Relaxed structures from a DFT study of As on Si's site in SiC (P63mc); 4H polytype, quasi-cubic (k) Si site

They can include metastable forms, forms that only their symmetry keeps from distorting, and reference structures, such as a clean host or a free molecule. Many lattices were held, and may come from another functional.

A supercell with the defect (1 As, 36 C and 35 Si atoms, charge +1), relaxed in r2SCAN:
72
Lattice="9.228 0 0 4.614 7.9917 0 0 0 10.0714" pbc="T T T"
Si 4.611 2.662 0.005
Si 7.685 2.688 0.009
Si 10.765 2.688 0.009
Si 6.17 5.311 0.009
Si 9.225 5.326 0.003
Si 12.279 5.311 0.009
Si 7.71 7.978 0.009
Si 10.739 7.978 0.009
As 13.839 7.989 0.006
C 0 -0.001 1.931
C 3.076 0 1.888
C 6.152 0 1.888
C 1.539 2.663 1.888
C 4.614 2.663 1.887
C 7.69 2.663 1.888
C 3.076 5.327 1.888
C 6.152 5.326 1.888
C 9.228 5.327 1.888
Si 3.081 1.779 2.523
Si 6.152 1.779 2.523
Si 9.231 1.803 2.536
Si 4.617 4.438 2.523
Si 7.695 4.443 2.524
Si 10.766 4.443 2.524
Si 6.177 7.093 2.536
Si 9.231 7.102 2.524
Si 12.284 7.093 2.536
C 3.082 1.782 4.412
C 6.158 1.782 4.412
C 9.234 1.782 4.417
C 4.62 4.446 4.412
C 7.697 4.446 4.412
C 10.772 4.446 4.412
C 6.158 7.109 4.417
C 9.234 7.109 4.412
C 12.31 7.11 4.417
Si 0.003 0.003 5.034
Si 3.083 0.005 5.034
Si 6.151 0.005 5.034
Si 1.544 2.67 5.034
Si 4.617 2.667 5.034
Si 7.69 2.67 5.034
Si 3.078 5.327 5.034
Si 6.155 5.327 5.034
Si 9.231 5.331 5.036
C 0.001 0 6.93
C 1.539 2.666 6.922
C 4.615 2.664 6.923
C 7.69 2.666 6.922
C 3.075 5.326 6.922
C 6.155 5.326 6.922
C 9.229 5.328 6.924
C 7.693 7.991 6.922
C 10.764 7.991 6.922
Si 1.543 0.89 7.524
Si 4.612 0.887 7.548
Si 7.681 0.89 7.524
Si 3.076 3.549 7.548
Si 6.148 3.548 7.548
Si 9.226 3.551 7.549
Si 4.612 6.205 7.524
Si 7.69 6.212 7.549
Si 10.762 6.212 7.549
C 1.563 0.901 9.435
C 4.608 0.886 9.444
C 7.653 0.901 9.435
C 3.073 3.545 9.444
C 6.143 3.545 9.444
C 9.222 3.547 9.446
C 4.608 6.175 9.435
C 7.684 6.21 9.446
C 10.76 6.21 9.446

A supercell with the defect (1 As, 128 C and 127 Si atoms, charge +1), relaxed in r2SCAN:
256
Lattice="12.304 0 0 6.152 10.6556 0 0 0 20.1428" pbc="T T T"
Si 4.615 2.664 0.002
Si 7.686 2.665 0.002
Si 10.76 2.694 0.008
Si 13.845 2.693 0.008
Si 6.151 5.323 0.002
Si 9.229 5.328 0.001
Si 12.303 5.333 0.002
Si 15.377 5.328 0.001
Si 7.713 7.971 0.008
Si 10.77 7.988 0.001
Si 13.837 7.988 0.001
Si 16.894 7.971 0.008
Si 9.255 10.644 0.008
Si 15.351 10.645 0.008
As 6.15 10.654 0.006
Si 12.303 10.653 0.001
C 0 0 1.931
C 3.077 0 1.888
C 6.152 0.001 1.887
C 9.227 0 1.888
C 1.538 2.665 1.888
C 4.614 2.664 1.887
C 7.69 2.664 1.887
C 10.765 2.665 1.889
C 3.076 5.327 1.887
C 6.152 5.327 1.887
C 9.227 5.327 1.887
C 12.304 5.328 1.888
C 4.614 7.99 1.888
C 7.69 7.99 1.889
C 10.766 7.991 1.888
C 13.842 7.992 1.888
Si 3.081 1.779 2.525
Si 6.153 1.777 2.523
Si 9.225 1.779 2.525
Si 12.304 1.804 2.538
Si 4.615 4.44 2.523
Si 7.69 4.44 2.523
Si 10.766 4.446 2.525
Si 13.843 4.446 2.524
Si 6.153 7.099 2.525
Si 9.234 7.101 2.525
Si 12.305 7.105 2.523
Si 15.376 7.101 2.524
Si 7.714 9.754 2.538
Si 10.772 9.766 2.524
Si 13.838 9.766 2.524
Si 16.895 9.755 2.539
C 3.078 1.778 4.413
C 6.154 1.778 4.413
C 9.23 1.778 4.413
C 12.306 1.778 4.417
C 4.616 4.442 4.413
C 7.692 4.442 4.413
C 10.768 4.442 4.414
C 13.844 4.442 4.413
C 6.154 7.105 4.413
C 9.23 7.105 4.414
C 12.306 7.106 4.413
C 15.382 7.105 4.413
C 7.692 9.769 4.417
C 10.768 9.769 4.413
C 13.844 9.769 4.413
C 16.92 9.769 4.417
Si 0.001 0.001 5.045
Si 3.08 0.002 5.043
Si 6.153 0.002 5.04
Si 9.226 0.003 5.043
Si 1.542 2.667 5.043
Si 4.616 2.665 5.04
Si 7.69 2.665 5.04
Si 10.764 2.667 5.043
Si 3.078 5.328 5.041
Si 6.153 5.327 5.04
Si 9.228 5.328 5.041
Si 12.305 5.329 5.041
Si 4.615 7.989 5.043
Si 7.691 7.989 5.043
Si 10.768 7.992 5.041
Si 13.843 7.992 5.041
C 0 0 6.925
C 3.076 0 6.925
C 6.152 0 6.924
C 9.228 0 6.925
C 1.538 2.664 6.925
C 4.614 2.664 6.924
C 7.69 2.664 6.924
C 10.766 2.664 6.925
C 3.076 5.328 6.924
C 6.152 5.328 6.924
C 9.228 5.328 6.925
C 12.304 5.328 6.924
C 4.614 7.992 6.925
C 7.69 7.992 6.925
C 10.766 7.992 6.924
C 13.842 7.992 6.924
Si 1.538 0.888 7.557
Si 4.614 0.888 7.557
Si 7.689 0.888 7.557
Si 10.765 0.888 7.557
Si 3.076 3.552 7.557
Si 6.151 3.551 7.556
Si 9.227 3.552 7.557
Si 12.303 3.552 7.557
Si 4.613 6.214 7.557
Si 7.689 6.214 7.557
Si 10.765 6.215 7.556
Si 13.841 6.215 7.556
Si 6.151 8.878 7.557
Si 9.228 8.879 7.557
Si 12.303 8.879 7.556
Si 15.379 8.879 7.557
C 1.536 0.886 9.449
C 4.612 0.886 9.448
C 7.688 0.886 9.448
C 10.764 0.886 9.449
C 3.074 3.55 9.448
C 6.15 3.55 9.448
C 9.226 3.55 9.448
C 12.302 3.55 9.448
C 4.612 6.214 9.448
C 7.688 6.214 9.448
C 10.764 6.214 9.448
C 13.84 6.214 9.448
C 6.15 8.878 9.449
C 9.226 8.878 9.448
C 12.302 8.878 9.448
C 15.378 8.878 9.448
Si -0.001 -0.001 10.071
Si 3.075 -0.001 10.071
Si 6.151 -0.001 10.071
Si 9.227 -0.001 10.071
Si 1.537 2.663 10.071
Si 4.613 2.663 10.071
Si 7.689 2.663 10.071
Si 10.765 2.663 10.071
Si 3.075 5.327 10.071
Si 6.151 5.327 10.071
Si 9.227 5.327 10.071
Si 12.303 5.327 10.071
Si 4.613 7.991 10.071
Si 7.689 7.991 10.071
Si 10.765 7.991 10.071
Si 13.841 7.991 10.071
C 0 0 11.959
C 3.076 0 11.959
C 6.152 0 11.959
C 9.228 0 11.959
C 1.538 2.664 11.959
C 4.614 2.664 11.959
C 7.69 2.664 11.959
C 10.766 2.664 11.959
C 3.076 5.328 11.959
C 6.152 5.327 11.959
C 9.228 5.328 11.959
C 12.304 5.328 11.959
C 4.614 7.991 11.959
C 7.69 7.991 11.959
C 10.766 7.991 11.959
C 13.842 7.991 11.959
Si 3.077 1.777 12.586
Si 6.153 1.777 12.587
Si 9.228 1.777 12.586
Si 12.305 1.777 12.586
Si 4.615 4.44 12.587
Si 7.691 4.44 12.587
Si 10.767 4.441 12.586
Si 13.843 4.441 12.586
Si 6.153 7.104 12.586
Si 9.229 7.104 12.586
Si 12.305 7.104 12.587
Si 15.38 7.104 12.586
Si 7.691 9.768 12.586
Si 10.767 9.768 12.586
Si 13.842 9.768 12.586
Si 16.918 9.768 12.586
C 3.078 1.778 14.482
C 6.154 1.778 14.483
C 9.23 1.778 14.482
C 12.306 1.778 14.483
C 4.616 4.442 14.483
C 7.692 4.442 14.483
C 10.768 4.443 14.482
C 13.844 4.443 14.482
C 6.154 7.105 14.482
C 9.231 7.105 14.482
C 12.306 7.106 14.483
C 15.381 7.105 14.482
C 7.692 9.769 14.483
C 10.769 9.769 14.482
C 13.843 9.769 14.482
C 16.92 9.769 14.483
Si 0.001 0.001 15.096
Si 3.08 0.001 15.098
Si 6.153 0.001 15.102
Si 9.226 0.001 15.098
Si 1.54 2.667 15.098
Si 4.616 2.665 15.102
Si 7.69 2.665 15.102
Si 10.766 2.667 15.098
Si 3.077 5.329 15.102
Si 6.153 5.328 15.102
Si 9.229 5.329 15.102
Si 12.305 5.33 15.102
Si 4.614 7.99 15.098
Si 7.693 7.99 15.098
Si 10.768 7.992 15.102
Si 13.843 7.992 15.102
C 0 0 17
C 3.079 -0.001 16.991
C 6.152 0 16.993
C 9.226 0 16.991
C 1.539 2.667 16.991
C 4.614 2.664 16.994
C 7.69 2.664 16.993
C 10.765 2.667 16.991
C 3.076 5.328 16.993
C 6.152 5.327 16.993
C 9.229 5.328 16.993
C 12.304 5.329 16.993
C 4.612 7.99 16.991
C 7.693 7.99 16.991
C 10.767 7.992 16.993
C 13.842 7.992 16.994
Si 1.545 0.892 17.593
Si 4.616 0.889 17.619
Si 7.686 0.889 17.619
Si 10.757 0.893 17.593
Si 3.078 3.553 17.619
Si 6.151 3.551 17.622
Si 9.224 3.553 17.619
Si 12.303 3.555 17.619
Si 4.613 6.211 17.619
Si 7.69 6.211 17.619
Si 10.766 6.215 17.622
Si 13.841 6.215 17.622
Si 6.152 8.869 17.593
Si 9.23 8.877 17.619
Si 12.304 8.879 17.622
Si 15.377 8.878 17.619
C 1.566 0.904 19.506
C 4.613 0.888 19.516
C 7.686 0.889 19.516
C 10.733 0.907 19.506
C 6.15 3.55 19.518
C 3.076 3.55 19.516
C 9.223 3.551 19.516
C 12.302 3.552 19.518
C 4.613 6.211 19.516
C 7.687 6.211 19.516
C 10.764 6.214 19.518
C 13.841 6.214 19.518
C 6.151 8.84 19.506
C 9.227 8.877 19.518
C 12.302 8.879 19.518
C 15.378 8.878 19.518

A supercell with the defect (1 As, 36 C and 35 Si atoms, charge +1), relaxed in HSE06 with r2SCAN's correction to the forces for the k-mesh:
72
Lattice="9.2062 0 0 4.6031 7.9728 0 0 0 10.0483" pbc="T T T"
Si 4.6 2.655 0.005
Si 7.666 2.681 0.008
Si 10.74 2.681 0.008
Si 6.155 5.298 0.008
Si 9.203 5.313 0.002
Si 12.251 5.298 0.008
Si 7.692 7.96 0.008
Si 10.714 7.96 0.008
As 13.806 7.971 0.005
C 0 -0.001 1.922
C 3.069 0 1.884
C 6.137 0 1.884
C 1.535 2.657 1.884
C 4.603 2.657 1.883
C 7.671 2.657 1.884
C 3.069 5.314 1.884
C 6.137 5.314 1.884
C 9.206 5.314 1.883
Si 3.074 1.775 2.517
Si 6.137 1.775 2.517
Si 9.209 1.798 2.53
Si 4.606 4.428 2.517
Si 7.677 4.432 2.518
Si 10.741 4.433 2.518
Si 6.161 7.076 2.53
Si 9.209 7.086 2.518
Si 12.256 7.076 2.53
C 3.075 1.778 4.402
C 6.144 1.778 4.402
C 9.212 1.777 4.407
C 4.609 4.435 4.402
C 7.679 4.435 4.402
C 10.746 4.436 4.402
C 6.143 7.093 4.407
C 9.212 7.092 4.402
C 12.281 7.093 4.407
Si 0.003 0.003 5.024
Si 3.075 0.005 5.022
Si 6.137 0.005 5.022
Si 1.54 2.663 5.022
Si 4.606 2.661 5.023
Si 7.672 2.663 5.022
Si 3.071 5.315 5.022
Si 6.141 5.314 5.022
Si 9.209 5.318 5.024
C 0.001 0 6.915
C 1.535 2.66 6.906
C 4.604 2.658 6.907
C 7.672 2.66 6.906
C 3.067 5.314 6.906
C 6.14 5.314 6.906
C 9.207 5.315 6.908
C 7.675 7.972 6.906
C 10.739 7.972 6.906
Si 1.54 0.888 7.508
Si 4.601 0.885 7.53
Si 7.662 0.888 7.508
Si 3.068 3.54 7.53
Si 6.134 3.54 7.531
Si 9.204 3.543 7.532
Si 4.601 6.19 7.508
Si 7.672 6.198 7.532
Si 10.737 6.198 7.532
C 1.556 0.897 9.415
C 4.597 0.884 9.422
C 7.637 0.896 9.415
C 3.066 3.537 9.422
C 6.128 3.536 9.422
C 9.2 3.538 9.424
C 4.597 6.164 9.414
C 7.665 6.196 9.424
C 10.734 6.196 9.424

A supercell with the defect (1 As, 36 C and 35 Si atoms, charge +1), relaxed in PBEsol with r2SCAN's correction to the forces for the k-mesh:
72
Lattice="9.2371 0 0 4.6185 7.9995 0 0 0 10.0796" pbc="T T T"
Si 4.615 2.664 0.005
Si 7.692 2.69 0.008
Si 10.775 2.69 0.009
Si 6.176 5.315 0.009
Si 9.233 5.331 0.002
Si 12.291 5.316 0.008
Si 7.718 7.986 0.008
Si 10.749 7.986 0.009
As 13.852 7.997 0.006
C 3.08 0 1.89
C 6.158 0 1.89
C 1.54 2.666 1.89
C 4.619 2.666 1.889
C 7.697 2.666 1.89
C 3.079 5.331 1.89
C 6.158 5.331 1.89
C 9.237 5.332 1.889
C 4.619 7.999 1.934
Si 3.084 1.781 2.525
Si 6.158 1.781 2.525
Si 9.24 1.805 2.538
Si 4.621 4.443 2.525
Si 7.703 4.447 2.526
Si 10.777 4.447 2.526
Si 6.183 7.1 2.539
Si 9.24 7.109 2.526
Si 12.297 7.1 2.539
C 3.086 1.784 4.416
C 6.165 1.784 4.416
C 9.244 1.784 4.422
C 4.625 4.45 4.416
C 7.705 4.451 4.416
C 10.782 4.451 4.416
C 6.164 7.117 4.422
C 9.244 7.116 4.416
C 12.323 7.117 4.422
Si 0.003 0.004 5.04
Si 3.086 0.005 5.038
Si 6.157 0.005 5.038
Si 1.546 2.673 5.038
Si 4.622 2.67 5.038
Si 7.697 2.673 5.038
Si 3.082 5.333 5.038
Si 6.162 5.333 5.038
Si 9.24 5.337 5.04
C 0.001 0 6.937
C 1.541 2.669 6.927
C 4.619 2.666 6.928
C 7.698 2.669 6.927
C 3.077 5.331 6.927
C 6.161 5.331 6.927
C 9.238 5.333 6.929
C 7.701 7.998 6.927
C 10.775 7.998 6.927
Si 1.545 0.891 7.531
Si 7.688 0.891 7.531
Si 4.617 6.21 7.531
Si 4.617 0.888 7.554
Si 3.079 3.552 7.554
Si 6.155 3.552 7.554
Si 9.235 3.555 7.556
Si 7.697 6.218 7.556
Si 10.773 6.218 7.556
C 1.565 0.902 9.442
C 7.659 0.902 9.442
C 4.612 6.179 9.442
C 4.612 0.888 9.451
C 3.076 3.548 9.451
C 6.148 3.548 9.451
C 9.23 3.55 9.453
C 7.691 6.216 9.453
C 10.77 6.216 9.453
